Relaxed structures from a DFT study of Al on Zn's site in Zn2SnO4 (P4122)

They can include metastable forms and reference structures, such as a clean host or a free molecule. Learned potentials proposed many of the starting structures, and made any amorphous part.

A periodic cell (AlO64Sn16Zn31, charge +1), relaxed in r2SCAN:
112
Lattice="6.133 6.133 -8.6148 6.133 -6.133 -8.6148 -6.133 6.133 -8.6148" pbc="T T T"
Zn 4.752 6.13 -23.678
O 6.064 4.578 -23.639
O 4.547 3.204 -21.618
O 4.566 6.081 -21.596
O 7.705 3.204 -21.45
Zn 6.132 4.755 -21.533
Zn 4.573 7.689 -20.444
O 2.919 4.544 -19.458
Sn 7.565 3.069 -19.382
O 6.193 4.567 -19.436
O 2.897 1.572 -19.287
O 6.191 1.563 -19.309
O 9.066 1.577 -19.293
O 2.921 7.712 -19.299
Zn 4.577 4.587 -18.307
O 7.734 0.05 -17.278
O 1.437 2.845 -17.297
O 7.751 2.931 -17.311
O 1.566 6.182 -17.285
O 1.578 9.076 -17.316
O 4.532 0.048 -17.184
O 1.413 0.177 -17.243
O 10.851 0.175 -17.221
Sn 3.054 1.43 -17.223
Zn 6.132 1.356 -17.23
Sn 9.214 1.431 -17.237
O 4.514 2.931 -17.153
O 4.561 6.194 -17.176
Sn 3.062 7.568 -17.228
Zn 1.539 10.725 -16.163
Zn 1.551 4.577 -16.146
O -0.026 1.57 -15.295
O 3.197 1.577 -15.168
O 6.072 1.563 -15.153
O 9.366 1.571 -15.173
O 3.205 7.709 -15.16
Zn 4.745 -0.005 -15.076
Sn -1.43 3.071 -15.07
Sn 4.698 3.067 -15.082
Zn -1.378 6.141 -15.075
Zn 4.753 6.137 -15.077
O -0.058 7.7 -15.135
Sn -1.43 9.198 -15.076
O 3.191 -1.575 -15.002
O 6.067 -1.564 -15.024
O 9.348 -1.563 -14.999
O 3.198 4.55 -14.996
O -0.062 4.563 -15.019
O 6.07 4.567 -15.027
Zn 1.558 1.559 -14.012
Zn 7.689 1.558 -14.009
Zn 1.561 7.69 -14.003
O 4.556 -2.931 -13.002
O 4.559 -0.059 -12.981
O -1.572 3.194 -13.014
O 4.557 3.203 -13.013
O -1.572 6.074 -12.972
O 4.573 6.079 -12.966
Sn 3.059 -1.434 -12.927
Zn 6.128 -1.366 -12.928
Sn 9.197 -1.435 -12.921
O 1.558 -0.054 -12.881
O 7.703 -0.059 -12.875
Sn 3.072 4.699 -12.922
Zn 0.003 4.768 -12.919
Zn 6.132 4.754 -12.929
O 1.572 6.075 -12.867
O 7.701 -2.94 -12.837
O 1.574 3.203 -12.845
O 7.716 3.205 -12.844
Zn 4.572 1.556 -11.844
Zn -1.559 7.691 -11.837
Zn 4.573 7.691 -11.834
O 2.932 -1.582 -10.852
Sn 7.56 -3.059 -10.782
O 6.192 -1.569 -10.829
Zn 1.378 0.004 -10.771
Zn 7.509 0.007 -10.772
Sn 1.436 3.064 -10.77
Sn 7.562 3.065 -10.771
O -3.217 4.57 -10.848
O 0.064 4.569 -10.824
O 2.938 4.558 -10.847
O 6.199 4.577 -10.823
Zn 1.385 6.129 -10.772
O 0.06 1.567 -10.715
O 2.927 1.576 -10.688
O 6.19 1.566 -10.712
O 6.158 -4.563 -10.552
Zn 4.579 -1.554 -9.702
Zn -1.555 4.555 -9.699
Zn 4.59 4.59 -9.685
O 1.57 0.061 -8.671
O 1.579 2.925 -8.701
Al 6.131 -4.686 -8.616
O 4.695 -3.285 -8.553
O 4.564 0.05 -8.561
Zn 0 1.372 -8.616
Sn 3.069 1.435 -8.621
Zn 6.132 1.371 -8.616
O -1.58 2.924 -8.531
O 4.554 2.942 -8.531
Zn 1.554 -1.547 -7.541
Zn 1.553 4.556 -7.534
O 3.21 1.579 -6.55
O -0.062 1.567 -6.518
Sn -1.438 3.066 -6.462
O 3.212 -1.591 -6.387
Zn 1.559 1.555 -5.404
Sn 3.065 -1.434 -4.31
O 1.564 -0.052 -4.251
Zn 1.377 -0.004 -2.171

A periodic cell (AlO64Sn16Zn31, charge +1), relaxed in r2SCAN:
112
Lattice="6.133 6.133 -8.6148 6.133 -6.133 -8.6148 -6.133 6.133 -8.6148" pbc="T T T"
Zn 4.76 6.13 -23.687
O 6.075 4.575 -23.63
O 4.559 3.211 -21.619
O 4.573 6.076 -21.593
O 7.701 3.244 -21.463
Zn 6.131 4.767 -21.539
Zn 4.561 7.689 -20.453
O 2.927 4.555 -19.466
O 6.203 4.58 -19.453
Sn 7.572 3.069 -19.39
O 2.925 1.576 -19.287
O 6.197 1.565 -19.326
O 9.067 1.585 -19.297
O 2.925 7.711 -19.299
Zn 4.571 4.576 -18.31
O 1.543 0.063 -17.265
O 7.705 0.06 -17.28
O 1.55 2.929 -17.31
O 7.719 2.929 -17.317
O 1.567 6.195 -17.287
O 1.576 9.058 -17.316
O 10.712 0.068 -17.161
Sn 3.029 1.438 -17.219
Zn 6.128 1.374 -17.231
Sn 9.205 1.442 -17.222
O 4.565 6.187 -17.177
Sn 3.067 7.569 -17.231
O 4.54 0.07 -17.147
O 4.521 2.91 -17.117
Zn 1.553 4.59 -16.16
Zn 1.554 10.69 -16.156
O 3.205 7.71 -15.16
Zn 4.787 -0.031 -15.08
O 3.035 1.622 -15.088
O 6.043 1.56 -15.127
O 9.381 1.568 -15.148
Sn -1.416 3.069 -15.051
Sn 4.688 3.07 -15.064
Zn -1.386 6.138 -15.075
Zn 4.762 6.134 -15.078
O -0.058 7.698 -15.126
Sn -1.432 9.199 -15.074
O 3.214 -1.565 -15.006
O 9.347 -1.574 -14.993
O 0.064 1.594 -14.99
O -0.049 4.569 -14.999
O 3.198 4.551 -14.993
O 6.069 4.559 -15.021
Al 1.567 1.571 -13.995
Zn 7.692 1.559 -14
Zn 1.56 7.689 -14.004
O 4.547 -2.918 -13.008
O 4.564 -0.047 -12.993
O 1.596 0.063 -13.006
O -1.565 3.214 -12.992
O 4.551 3.201 -13.008
O -1.583 6.086 -12.972
O 4.557 6.069 -12.979
Sn 3.067 -1.419 -12.949
Zn 6.137 -1.378 -12.921
Sn 9.2 -1.435 -12.924
O 7.702 -0.057 -12.874
O 1.624 3.04 -12.904
Sn 3.068 4.686 -12.936
Zn -0.03 4.789 -12.913
Zn 6.135 4.767 -12.923
O 1.562 6.045 -12.871
O 7.712 -2.925 -12.837
O 7.71 3.203 -12.84
Zn 4.584 1.558 -11.837
Zn -1.567 7.702 -11.84
O 2.912 -1.539 -10.88
O 2.911 4.519 -10.88
O -3.207 4.562 -10.851
Sn 7.566 -3.068 -10.772
O 6.188 -1.565 -10.825
Zn 7.511 0.002 -10.771
Sn 1.434 3.029 -10.778
Sn 7.565 3.067 -10.769
O 0.072 4.543 -10.848
O 6.19 4.569 -10.826
Zn 1.384 6.124 -10.762
O 6.192 -4.567 -10.726
Zn 1.388 -0.006 -10.738
O 0.064 1.54 -10.73
O 2.927 1.55 -10.685
O 6.192 1.565 -10.713
Zn 4.577 -1.555 -9.693
Zn -1.56 4.576 -9.694
Zn 4.578 4.572 -9.694
O 1.569 0.057 -8.653
O 1.575 2.924 -8.711
Zn 6.127 -4.749 -8.64
O 4.564 0.054 -8.558
Zn 0.001 1.369 -8.611
Sn 3.066 1.435 -8.608
Zn 6.133 1.373 -8.615
O 4.595 -3.22 -8.503
O -1.571 2.928 -8.534
O 4.554 2.929 -8.533
Zn 1.562 -1.559 -7.525
Zn 1.571 4.561 -7.536
O -0.06 1.563 -6.515
O 3.208 1.58 -6.544
Sn -1.433 3.06 -6.46
O 3.214 -1.586 -6.375
O -0.047 4.552 -6.407
Zn 1.56 1.561 -5.387
Sn 3.059 -1.435 -4.309
O 1.566 -0.057 -4.257
Zn -1.552 1.56 -3.242
Zn 1.377 0.002 -2.159

A periodic cell (AlO160Sn40Zn79, charge +1), relaxed in r2SCAN:
280
Lattice="6.133 12.266 -8.6148 6.133 12.266 8.6148 12.266 -6.133 -8.6148" pbc="T T T"
O 18.373 7.705 -15.293
Zn 17.021 6.133 -15.064
O 16.82 3.212 -13.008
O 16.836 6.085 -12.989
O 16.829 9.319 -13.014
Sn 15.332 4.703 -12.926
O 13.836 6.076 -12.875
O 19.962 9.33 -12.852
Zn 18.397 10.896 -12.913
O 13.851 9.331 -12.844
Zn 16.835 7.682 -11.826
O 15.195 4.558 -10.857
O 15.195 10.681 -10.857
Zn 13.644 0.008 -10.771
Sn 13.701 3.067 -10.77
O 12.327 4.566 -10.825
Zn 13.642 6.132 -10.766
Sn 13.7 9.196 -10.769
Sn 19.829 9.196 -10.773
O 12.328 10.7 -10.825
O 18.456 10.698 -10.824
Zn 19.776 12.266 -10.767
O 12.326 1.565 -10.715
O 15.195 1.576 -10.686
O 12.325 7.698 -10.716
O 15.192 7.707 -10.682
O 18.457 7.695 -10.714
O 18.459 13.833 -10.716
O 21.33 13.848 -10.684
Zn 10.704 4.58 -9.698
Zn 16.839 4.578 -9.694
Zn 10.712 10.698 -9.701
Zn 16.839 10.708 -9.691
O 13.835 0.049 -8.672
O 13.845 2.925 -8.699
O 13.834 6.191 -8.666
O 7.715 9.083 -8.698
O 13.844 9.059 -8.698
O 13.823 12.324 -8.67
O 19.965 12.327 -8.668
O 19.975 15.193 -8.696
Al 12.266 -4.685 -8.612
O 10.7 0.048 -8.556
Zn 12.268 1.378 -8.615
Sn 15.334 1.436 -8.614
O 10.699 6.193 -8.561
O 16.833 6.192 -8.56
Zn 12.268 7.506 -8.613
Zn 18.4 7.508 -8.613
Sn 9.201 7.57 -8.614
Sn 15.333 7.566 -8.61
O 10.661 12.318 -8.567
O 16.827 12.324 -8.56
O 7.547 12.441 -8.621
Zn 12.257 13.638 -8.619
Zn 18.395 13.641 -8.616
Sn 15.327 13.699 -8.615
Sn 21.465 13.702 -8.616
O 10.692 2.926 -8.534
O 10.69 9.064 -8.533
O 16.821 9.061 -8.527
O 16.816 15.194 -8.532
Zn 13.812 -1.556 -7.538
Zn 7.688 4.575 -7.542
Zn 13.826 4.574 -7.537
Zn 7.672 10.722 -7.54
Zn 13.822 10.704 -7.541
Zn 19.952 10.704 -7.546
Zn 19.949 16.828 -7.536
O 9.369 -4.56 -6.561
O 9.328 13.845 -6.55
Sn 10.838 -3.06 -6.453
Zn 10.892 0.01 -6.455
O 9.345 1.574 -6.547
O 12.211 1.568 -6.515
O 15.474 1.579 -6.544
Sn 10.835 3.071 -6.463
Zn 10.891 6.135 -6.46
Zn 17.023 6.133 -6.459
O 6.073 7.704 -6.516
O 9.339 7.717 -6.546
O 12.206 7.703 -6.513
O 15.476 7.707 -6.538
O 18.34 7.698 -6.513
Sn 4.7 9.2 -6.459
Sn 10.832 9.203 -6.463
Sn 16.967 9.198 -6.456
Zn 10.89 12.265 -6.459
Zn 17.018 12.265 -6.462
O 12.198 13.833 -6.529
O 15.468 13.842 -6.545
O 18.336 13.832 -6.514
O 21.605 13.85 -6.546
Sn 10.83 15.337 -6.465
Sn 16.962 15.334 -6.463
Zn 17.022 18.401 -6.46
O 9.344 -1.595 -6.39
O 12.205 -1.571 -6.405
O 9.337 4.555 -6.378
O 12.21 4.568 -6.404
O 15.476 4.562 -6.369
O 6.064 10.713 -6.41
O 9.327 10.7 -6.392
O 12.204 10.704 -6.409
O 15.47 10.681 -6.371
O 18.34 10.699 -6.403
O 12.201 16.834 -6.414
O 15.468 16.822 -6.381
O 18.339 16.834 -6.408
O 21.617 16.844 -6.392
Zn 7.695 1.557 -5.391
Zn 13.828 1.564 -5.383
Zn 7.695 7.687 -5.389
Zn 13.827 7.688 -5.389
Zn 7.691 13.821 -5.4
Zn 13.823 13.82 -5.39
Zn 19.957 13.82 -5.389
Zn 19.962 19.953 -5.392
O 10.696 -0.066 -4.363
O 4.545 3.202 -4.387
O 10.69 3.206 -4.392
O 16.829 3.211 -4.387
O 4.561 6.07 -4.356
O 10.703 6.074 -4.358
O 10.684 9.346 -4.395
O 16.831 9.33 -4.376
O 10.694 12.21 -4.367
O 16.83 12.205 -4.357
O 10.679 15.471 -4.399
O 16.82 15.475 -4.393
O 10.694 18.337 -4.366
O 16.831 18.341 -4.364
Zn 6.131 -1.373 -4.307
Sn 9.197 -1.439 -4.309
O 7.701 -0.063 -4.259
O 13.829 -0.058 -4.256
Sn 9.2 4.7 -4.307
Sn 15.341 4.705 -4.298
Zn 6.133 4.759 -4.308
Zn 12.27 4.757 -4.307
O 7.7 6.075 -4.253
O 16.848 6.08 -4.341
Sn 9.192 10.838 -4.316
Sn 15.332 10.83 -4.305
Zn 6.13 10.883 -4.299
Zn 12.262 10.891 -4.305
Zn 18.395 10.897 -4.312
O 7.685 12.214 -4.27
O 13.831 12.204 -4.251
Sn 9.192 16.965 -4.314
Zn 12.263 17.024 -4.308
Sn 15.329 16.967 -4.311
Zn 18.396 17.023 -4.307
O 13.829 18.343 -4.253
O 7.708 3.203 -4.224
O 13.854 3.211 -4.217
O 13.84 6.077 -4.245
O 7.707 9.342 -4.229
O 13.848 9.335 -4.217
O 19.965 9.32 -4.213
O 19.965 12.202 -4.249
O 13.839 15.47 -4.227
O 19.981 15.471 -4.228
Zn 4.572 1.56 -3.229
Zn 10.709 1.561 -3.233
Zn 4.58 7.695 -3.234
Zn 10.716 7.697 -3.236
Zn 16.845 7.69 -3.215
Zn 10.709 13.828 -3.235
Zn 16.842 13.831 -3.237
Zn 10.71 19.958 -3.237
Zn 16.845 19.959 -3.236
Zn 7.512 0.001 -2.156
Sn 7.564 3.065 -2.156
Sn 13.702 3.068 -2.151
O 2.918 4.539 -2.224
O 6.191 4.567 -2.208
O 9.058 4.554 -2.237
O 12.331 4.57 -2.202
O 15.207 4.566 -2.22
Zn 7.513 6.134 -2.153
Zn 13.643 6.132 -2.155
Sn 7.569 9.198 -2.155
Sn 19.825 9.205 -2.161
O 6.193 10.7 -2.209
O 9.056 10.696 -2.246
O 12.329 10.701 -2.203
O 15.204 10.68 -2.229
O 18.459 10.695 -2.206
Zn 7.51 12.265 -2.152
Zn 13.642 12.271 -2.154
Sn 13.697 15.334 -2.156
O 9.054 16.818 -2.246
O 12.322 16.835 -2.209
O 15.19 16.824 -2.24
Zn 13.641 18.4 -2.153
Sn 13.7 21.463 -2.155
O 2.898 1.573 -2.053
O 6.181 1.566 -2.092
O 9.056 1.574 -2.072
O 6.194 7.7 -2.1
O 9.069 7.715 -2.074
O 12.333 7.7 -2.086
O 15.205 7.714 -2.063
Sn 13.7 9.203 -2.15
O 9.058 13.843 -2.077
O 12.323 13.834 -2.101
O 15.195 13.843 -2.071
O 12.323 19.971 -2.095
O 15.196 19.985 -2.068
O 18.424 7.704 -1.932
Zn 4.579 4.589 -1.082
Zn 10.704 4.576 -1.082
Zn 16.861 4.591 -1.073
Zn 10.701 10.715 -1.085
Zn 16.845 10.717 -1.084
Zn 10.701 16.848 -1.085
O 1.435 2.845 -0.063
O 7.699 2.924 -0.086
O 7.706 6.196 -0.055
O 7.717 9.061 -0.086
O 13.893 9.069 -0.078
O 7.702 12.327 -0.053
O 13.834 12.329 -0.055
O 7.709 15.192 -0.087
O 13.844 15.195 -0.085
O 13.83 18.467 -0.052
Sn 3.053 1.43 0.01
O 13.873 6.185 -0.049
O 16.986 6.308 0.01
Zn 6.139 7.512 0.002
Zn 12.278 7.501 0.006
Sn 9.209 7.569 -0.004
Sn 15.349 7.564 -0.009
Zn 12.265 13.647 0
Sn 9.201 13.702 -0.004
Sn 15.335 13.702 -0.003
Zn 12.265 19.778 0.001
O 4.505 2.937 0.078
O 4.568 6.195 0.056
O 10.71 6.193 0.053
O 16.964 8.98 0.064
O 4.556 9.064 0.084
O 10.698 9.065 0.082
O 10.701 12.328 0.052
O 10.685 15.2 0.082
O 10.698 18.464 0.055
O 10.684 21.35 0.085
Zn 7.689 4.574 1.069
Zn 7.69 10.706 1.07
Zn 13.815 10.721 1.078
O 6.076 7.705 2.101
O 9.345 7.712 2.068
O 12.217 7.704 2.092
O 9.341 13.842 2.069
O 12.206 13.834 2.101
O 3.19 4.546 2.227
Zn 4.76 6.139 2.155
Sn 4.701 9.204 2.153
Sn 10.833 9.202 2.152
O 6.078 10.703 2.21
O 9.336 10.692 2.241
O 12.207 10.703 2.211
Zn 10.888 12.269 2.152
Sn 10.832 15.334 2.152
O 9.331 16.816 2.242
O 12.203 16.836 2.21
Zn 10.887 18.4 2.155
Zn 7.697 7.688 3.224
Zn 7.698 13.817 3.213
O 10.689 9.345 4.225
Sn 9.197 10.836 4.309
Zn 6.139 10.882 4.302
O 10.694 12.211 4.26
Sn 9.197 16.962 4.309
O 7.714 9.343 4.393
O 7.695 12.22 4.378
O 6.204 10.712 6.413
O 9.047 10.712 6.391
Zn 7.511 12.264 6.452

A periodic cell (AlO64Sn16Zn31, charge +1), relaxed in HSE06:
112
Lattice="6.133 6.133 -8.6148 6.133 -6.133 -8.6148 -6.133 6.133 -8.6148" pbc="T T T"
Zn 4.746 6.131 -23.678
O 6.046 4.57 -23.637
O 4.538 3.199 -21.625
O 4.559 6.064 -21.593
Zn 6.131 4.742 -21.527
O 7.713 3.202 -21.438
Zn 4.579 7.681 -20.444
O 2.922 4.536 -19.467
Sn 7.576 3.07 -19.379
O 6.209 4.56 -19.427
O 2.897 1.58 -19.273
O 6.205 1.573 -19.31
O 9.07 1.584 -19.286
O 2.926 7.719 -19.288
Zn 4.583 4.592 -18.305
O 7.744 0.064 -17.276
O 1.443 2.852 -17.301
O 7.762 2.935 -17.319
O 1.571 6.2 -17.283
O 1.585 9.084 -17.324
O 4.521 0.062 -17.186
O 1.423 0.182 -17.236
O 10.84 0.18 -17.227
Sn 3.052 1.438 -17.219
Zn 6.132 1.36 -17.231
Sn 9.215 1.439 -17.24
O 4.555 6.21 -17.18
Sn 3.061 7.578 -17.227
O 4.503 2.936 -17.144
Zn 1.542 4.588 -16.144
Zn 1.53 10.724 -16.15
O -0.039 1.577 -15.289
O 3.194 1.583 -15.175
O 6.058 1.573 -15.152
O 9.366 1.579 -15.188
O 3.2 7.717 -15.169
Zn 4.74 -0.003 -15.076
Sn -1.436 3.072 -15.073
Sn 4.687 3.069 -15.085
Zn -1.386 6.14 -15.073
Zn 4.745 6.137 -15.078
O -0.074 7.709 -15.129
Sn -1.443 9.198 -15.075
O 3.19 -1.582 -14.988
O 9.343 -1.571 -14.987
O 3.193 4.544 -14.988
O -0.077 4.558 -15.02
O 6.054 4.559 -15.036
Zn 1.557 1.55 -14.01
Zn 7.685 1.551 -14.012
Zn 1.555 7.688 -13.999
O 4.548 -2.937 -13.01
O 4.554 -0.072 -12.979
O -1.577 3.186 -13.024
O 4.55 3.202 -13.025
O -1.578 6.058 -12.967
O 4.567 6.063 -12.965
Sn 3.061 -1.442 -12.924
Zn 6.128 -1.378 -12.933
Sn 9.196 -1.445 -12.92
O 1.564 -0.07 -12.882
O 7.709 -0.074 -12.88
Sn 3.07 4.691 -12.924
Zn 6.133 4.742 -12.936
Zn 0.003 4.755 -12.915
O 1.577 6.061 -12.869
O 7.707 -2.948 -12.826
O 1.583 3.197 -12.837
O 7.725 3.199 -12.837
Zn 4.577 1.555 -11.849
Zn -1.555 7.685 -11.835
Zn 4.574 7.684 -11.836
O 2.938 -1.589 -10.86
O -3.212 4.562 -10.859
O 2.941 4.552 -10.86
Sn 7.567 -3.058 -10.778
O 6.207 -1.574 -10.828
Zn 1.386 0.004 -10.769
Zn 7.517 0.007 -10.774
Sn 1.446 3.065 -10.77
Sn 7.574 3.065 -10.772
O 0.079 4.561 -10.817
O 6.218 4.569 -10.825
Zn 1.39 6.13 -10.772
O 0.076 1.574 -10.719
O 2.932 1.585 -10.68
O 6.205 1.576 -10.719
O 6.171 -4.555 -10.558
Zn 4.588 -1.543 -9.704
Zn -1.55 4.562 -9.698
Zn 4.601 4.589 -9.698
O 1.576 0.077 -8.667
O 1.587 2.931 -8.71
Al 6.131 -4.682 -8.616
O 4.559 0.068 -8.564
Zn -0.001 1.385 -8.617
Sn 3.068 1.445 -8.622
Zn 6.132 1.387 -8.616
O 4.688 -3.28 -8.549
O -1.589 2.93 -8.522
O 4.546 2.95 -8.524
Zn 1.548 -1.542 -7.543
Zn 1.548 4.563 -7.534
O 3.206 1.586 -6.56
O -0.078 1.575 -6.514
Sn -1.447 3.066 -6.461
O 3.209 -1.598 -6.379
O -0.081 4.562 -6.416
Zn 1.552 1.548 -5.405
Sn 3.066 -1.445 -4.311
O 1.571 -0.068 -4.255
Zn 1.384 -0.003 -2.17

A periodic cell (AlO64Sn16Zn31, net moment 1 μB), relaxed in HSE06:
112
Lattice="6.133 6.133 -8.6148 6.133 -6.133 -8.6148 -6.133 6.133 -8.6148" pbc="T T T"
Zn 4.744 6.127 -23.681
O 6.047 4.568 -23.639
O 4.536 3.2 -21.628
O 4.559 6.067 -21.597
Zn 6.128 4.741 -21.531
O 7.71 3.203 -21.442
Zn 4.575 7.682 -20.446
O 2.915 4.533 -19.47
Sn 7.569 3.067 -19.383
O 6.202 4.559 -19.431
O 2.895 1.575 -19.281
O 6.2 1.571 -19.312
O 9.066 1.582 -19.29
O 2.922 7.717 -19.289
Zn 4.577 4.587 -18.307
O 7.738 0.061 -17.28
O 1.434 2.853 -17.295
O 7.756 2.933 -17.321
O 1.568 6.2 -17.286
O 1.581 9.078 -17.326
O 4.516 0.064 -17.186
O 1.414 0.178 -17.24
O 10.843 0.181 -17.225
Sn 3.041 1.439 -17.227
Zn 6.13 1.358 -17.232
Sn 9.209 1.434 -17.243
O 4.552 6.206 -17.181
Sn 3.061 7.575 -17.225
O 4.501 2.931 -17.144
Zn 1.529 10.722 -16.155
Zn 1.539 4.588 -16.145
O -0.038 1.572 -15.294
O 3.192 1.582 -15.178
O 6.057 1.572 -15.153
O 9.363 1.577 -15.189
O 3.196 7.714 -15.167
Zn 4.739 -0.004 -15.076
Sn -1.436 3.069 -15.076
Sn 4.687 3.069 -15.081
Zn -1.388 6.139 -15.076
Zn 4.743 6.137 -15.08
O -0.075 7.708 -15.132
Sn -1.444 9.198 -15.078
O 3.187 -1.582 -14.991
O 9.341 -1.57 -14.994
O 3.19 4.544 -14.989
O -0.08 4.557 -15.02
O 6.054 4.56 -15.035
Zn 1.551 1.549 -14.013
Zn 7.684 1.552 -14.013
Zn 1.551 7.687 -13.999
O 4.547 -2.936 -13.014
O 4.55 -0.073 -12.981
O -1.58 3.187 -13.026
O 4.546 3.202 -13.023
O -1.581 6.059 -12.972
O 4.562 6.062 -12.969
Sn 3.058 -1.441 -12.926
Zn 6.124 -1.378 -12.934
Sn 9.196 -1.44 -12.927
O 1.561 -0.07 -12.882
O 7.705 -0.073 -12.879
Sn 3.066 4.691 -12.924
Zn 6.128 4.74 -12.936
Zn 0 4.754 -12.916
O 1.573 6.06 -12.869
O 7.705 -2.945 -12.82
O 1.577 3.197 -12.839
O 7.72 3.201 -12.837
Zn 4.571 1.554 -11.85
Zn -1.558 7.685 -11.838
Zn 4.572 7.682 -11.84
O 2.933 -1.589 -10.861
O -3.219 4.563 -10.859
O 2.937 4.551 -10.859
Sn 7.56 -3.067 -10.769
O 6.204 -1.578 -10.83
Zn 1.38 0.003 -10.771
Zn 7.511 0.006 -10.775
Sn 1.44 3.066 -10.772
Sn 7.565 3.062 -10.773
O 0.072 4.561 -10.821
O 6.21 4.567 -10.827
Zn 1.386 6.129 -10.774
O 0.07 1.574 -10.719
O 2.926 1.582 -10.681
O 6.197 1.573 -10.717
O 6.16 -4.562 -10.559
Zn 4.585 -1.549 -9.704
Zn -1.556 4.563 -9.699
Zn 4.595 4.591 -9.695
O 1.572 0.075 -8.67
O 1.583 2.927 -8.711
Al 6.13 -4.681 -8.618
O 4.685 -3.284 -8.553
O 4.556 0.064 -8.565
Zn -0.005 1.386 -8.618
Sn 3.066 1.442 -8.621
Zn 6.127 1.385 -8.618
O -1.59 2.929 -8.527
O 4.543 2.947 -8.526
Zn 1.546 -1.544 -7.544
Zn 1.545 4.561 -7.537
O 3.202 1.584 -6.558
O -0.078 1.573 -6.517
Sn -1.45 3.062 -6.466
O 3.208 -1.6 -6.383
O -0.083 4.559 -6.415
Zn 1.549 1.55 -5.402
Sn 3.063 -1.441 -4.313
O 1.565 -0.067 -4.254
Zn 1.376 -0.005 -2.17

A periodic cell (AlO64Sn16Zn31, charge +1), relaxed in DD-RSH-CAM:
112
Lattice="6.133 6.133 -8.6148 6.133 -6.133 -8.6148 -6.133 6.133 -8.6148" pbc="T T T"
Zn 4.738 6.13 -23.679
O 4.529 3.198 -21.634
O 4.553 6.045 -21.592
Zn 6.131 4.73 -21.526
O 7.722 3.202 -21.427
Zn 4.585 7.675 -20.445
O 2.921 4.527 -19.475
Sn 7.585 3.07 -19.379
O 6.227 4.554 -19.424
O 2.89 1.589 -19.256
O 6.222 1.579 -19.312
O 9.07 1.592 -19.278
O 2.927 7.727 -19.278
Zn 4.588 4.598 -18.304
O 7.753 0.083 -17.276
O 1.444 2.851 -17.307
O 7.773 2.936 -17.331
O 1.576 6.22 -17.281
O 1.593 9.084 -17.335
O 4.512 0.081 -17.187
O 1.423 0.199 -17.234
O 10.84 0.197 -17.229
Sn 3.046 1.448 -17.215
Zn 6.132 1.372 -17.231
Sn 9.221 1.449 -17.244
O 4.55 6.228 -17.182
Sn 3.062 7.588 -17.228
O 4.491 2.937 -17.133
Zn 1.535 4.599 -16.14
Zn 1.521 10.726 -16.144
O -0.051 1.583 -15.294
O 3.194 1.591 -15.183
O 6.041 1.579 -15.151
O 9.373 1.587 -15.204
O 3.199 7.726 -15.18
Zn 4.728 -0.003 -15.075
Sn -1.44 3.072 -15.079
Sn 4.678 3.069 -15.084
Zn -1.398 6.141 -15.073
Zn 4.733 6.137 -15.079
O -0.092 7.715 -15.127
Sn -1.454 9.198 -15.074
O 3.19 -1.59 -14.976
O 9.342 -1.58 -14.974
O 3.192 4.536 -14.976
O -0.094 4.555 -15.021
O 6.037 4.553 -15.038
O -0.105 10.695 -15.022
Zn 1.556 1.544 -14.009
Zn 7.683 1.545 -14.015
Zn 1.549 7.682 -14
O 4.539 -2.937 -13.021
O 4.549 -0.09 -12.977
O -1.583 3.183 -13.039
O 4.542 3.202 -13.036
O -1.584 6.041 -12.966
O 4.561 6.045 -12.964
Sn 3.062 -1.451 -12.924
Sn 9.195 -1.456 -12.918
Zn 6.128 -1.39 -12.933
O 1.57 -0.088 -12.883
O 7.715 -0.092 -12.881
Zn 0.003 4.743 -12.914
Sn 3.07 4.682 -12.924
Zn 6.133 4.729 -12.937
O 1.582 6.043 -12.87
O 7.712 -2.95 -12.811
O 1.591 3.197 -12.826
O 7.734 3.198 -12.828
Zn 4.582 1.55 -11.849
Zn -1.553 7.678 -11.832
Zn 4.575 7.677 -11.837
O 2.938 -1.596 -10.872
O 2.941 4.544 -10.872
O -3.21 4.553 -10.872
Sn 7.571 -3.057 -10.772
O 6.224 -1.577 -10.827
Zn 1.398 0.005 -10.768
Zn 7.529 0.008 -10.774
Sn 1.455 3.065 -10.77
Sn 7.585 3.065 -10.774
O 0.096 4.556 -10.815
O 6.236 4.562 -10.826
Zn 1.402 6.131 -10.773
O 0.093 1.58 -10.72
O 2.933 1.594 -10.668
O 6.223 1.582 -10.721
O 6.184 -4.55 -10.552
Zn 4.595 -1.532 -9.708
Zn -1.545 4.569 -9.698
Zn 4.61 4.591 -9.703
O 1.581 0.094 -8.665
O 1.595 2.933 -8.72
Al 6.131 -4.677 -8.616
O 4.554 0.088 -8.566
Zn -0.001 1.398 -8.617
Zn 6.132 1.4 -8.616
Sn 3.067 1.455 -8.621
O 4.688 -3.28 -8.544
O -1.597 2.932 -8.512
O 4.537 2.95 -8.512
Zn 1.543 -1.536 -7.543
Zn 1.544 4.571 -7.534
O 3.204 1.594 -6.571
O -0.096 1.581 -6.513
Sn -1.456 3.067 -6.461
O 3.211 -1.607 -6.371
O -0.098 4.557 -6.418
Zn 1.546 1.541 -5.404
Sn 3.067 -1.456 -4.313
O 1.577 -0.087 -4.255
Zn 1.393 -0.004 -2.168
